Relaxed structures from a DFT study of these cases:
- rutile TiO2 with 1 Er for Ti and 1 interstitial H in 8 formula units; lowest arrangement found, stress-free
- anatase TiO2 with 1 Er for Ti and 1 interstitial H in 8 formula units; lowest arrangement found, stress-free

They can include metastable forms, forms that only their symmetry keeps from distorting, and reference structures, such as a clean host or a free molecule. Many lattices were held, and may come from another functional. Learned potentials proposed many of the starting structures, and made any amorphous part.

A crystal, started in the rutile structure (1 Er, 1 H, 16 O and 7 Ti atoms), loosely relaxed in PBEsol with the lattice free:
25
Lattice="4.5068 4.6541 -0.0135 4.6912 -4.8389 -0.0198 -4.5775 0.0885 -6.0137" pbc="T T T"
O -1.199 -1.428 -5.776
O 1.299 1.413 -5.833
Ti 2.425 -2.656 -4.583
O 0.871 3.86 -4.585
O 1.115 -0.846 -4.516
H 1.927 -0.276 -4.459
O 3.585 0.751 -4.547
O -0.948 0.856 -4.508
Ti 2.413 2.232 -4.483
O 3.334 -1.556 -3.282
O 1.37 -3.342 -3.224
Ti 4.699 -0.247 -3.125
O 1.33 1.452 -2.99
O 3.19 3.178 -2.978
Ti -0.122 0.07 -2.926
O 3.746 -4.002 -1.524
Er 2.335 -2.341 -1.523
O 5.495 -0.974 -1.546
O 0.859 -0.797 -1.508
O 3.632 0.769 -1.513
Ti 2.312 2.159 -1.516
O 6.001 -3.39 -0.084
Ti 4.633 -0.083 -0.101
O 3.162 3.157 -0.071
Ti 4.474 4.541 -0.032

A crystal, started in the rutile structure (1 Er, 1 H, 16 O and 7 Ti atoms), relaxed in PBEsol with the lattice free:
25
Lattice="4.8774 4.7522 0.0156 4.629 -4.5044 -0.0079 -4.7582 -0.1391 -6.0247" pbc="T T T"
Ti 0.038 -4.494 -5.979
H 2.175 0.444 -5.999
O 1.58 1.24 -5.993
O 0.837 -1.022 -4.769
O -0.956 0.932 -4.73
Ti 2.393 -2.138 -4.585
O 3.893 1.043 -4.475
O 0.991 3.711 -4.457
Ti 2.412 2.395 -4.38
O 1.387 -3.193 -3.006
O 3.116 -1.348 -3.032
Er 0.033 -0.024 -3.016
Ti 4.904 0.316 -2.992
O 1.592 1.478 -3.004
O 3.266 3.279 -2.995
O 5.575 -0.8 -1.565
O 3.864 1.041 -1.558
Ti 2.347 -2.214 -1.545
Ti 2.414 2.424 -1.493
O 3.713 -3.547 -1.3
O 0.885 -1.027 -1.253
Ti 4.504 -0.025 -0.053
O 1.526 1.403 -0.054
O 3.17 -1.306 -0.004
O 7.885 -1.131 -0.039

A crystal, started in the rutile structure (1 Er, 1 H, 16 O and 7 Ti atoms), relaxed in r2SCAN+rVV10 with the lattice free:
25
Lattice="4.8484 4.7276 0.0134 4.6271 -4.5074 -0.0078 -4.7413 -0.1238 -6.0451" pbc="T T T"
Ti 0.036 -4.512 -6.003
O -1.576 -1.433 -6.045
H 2.152 0.457 -6.016
O 1.561 1.237 -6.017
O 0.843 -1.021 -4.781
O -0.951 0.937 -4.743
Ti 2.39 -2.14 -4.608
O 3.877 1.031 -4.494
O 0.973 3.695 -4.478
Ti 2.416 2.394 -4.399
O 1.392 -3.195 -3.017
O 3.122 -1.342 -3.043
Er 0.037 -0.02 -3.026
Ti 4.872 0.285 -3.006
O 1.592 1.472 -3.014
O 3.245 3.271 -3.005
Ti 2.352 -2.218 -1.558
O 5.56 -0.817 -1.568
O 3.851 1.029 -1.56
Ti 2.388 2.402 -1.499
O 3.709 -3.547 -1.308
O 0.886 -1.031 -1.265
Ti 4.5 -0.022 -0.05
O 1.515 1.39 -0.054
O 7.881 -1.148 -0.035

A crystal, started in the rutile structure (1 Er, 1 H, 16 O and 7 Ti atoms), relaxed in LDA with the lattice free:
25
Lattice="4.8034 4.6435 0.0125 4.6097 -4.4536 -0.009 -4.7087 -0.1088 -5.9802" pbc="T T T"
O -1.58 -1.39 -5.977
H 2.173 0.369 -5.963
O 1.574 1.175 -5.965
Ti 0.033 -4.46 -5.935
O 0.828 -1.023 -4.743
O -0.919 0.958 -4.685
Ti 2.38 -2.115 -4.547
O 3.852 1.023 -4.447
Ti 2.4 2.359 -4.369
O 0.933 3.618 -4.425
O 1.401 -3.151 -2.997
O 3.1 -1.287 -3.007
Er 0.054 -0.041 -2.992
Ti 4.818 0.25 -2.978
O 1.591 1.431 -2.976
O 3.193 3.242 -2.977
O 5.507 -0.832 -1.554
Ti 2.341 -2.205 -1.544
O 3.836 1.034 -1.545
Ti 2.353 2.353 -1.484
O 3.716 -3.485 -1.305
O 0.868 -1.043 -1.236
Ti 4.482 -0.013 -0.054
O 7.814 -1.097 -0.033
O 1.519 1.356 -0.043
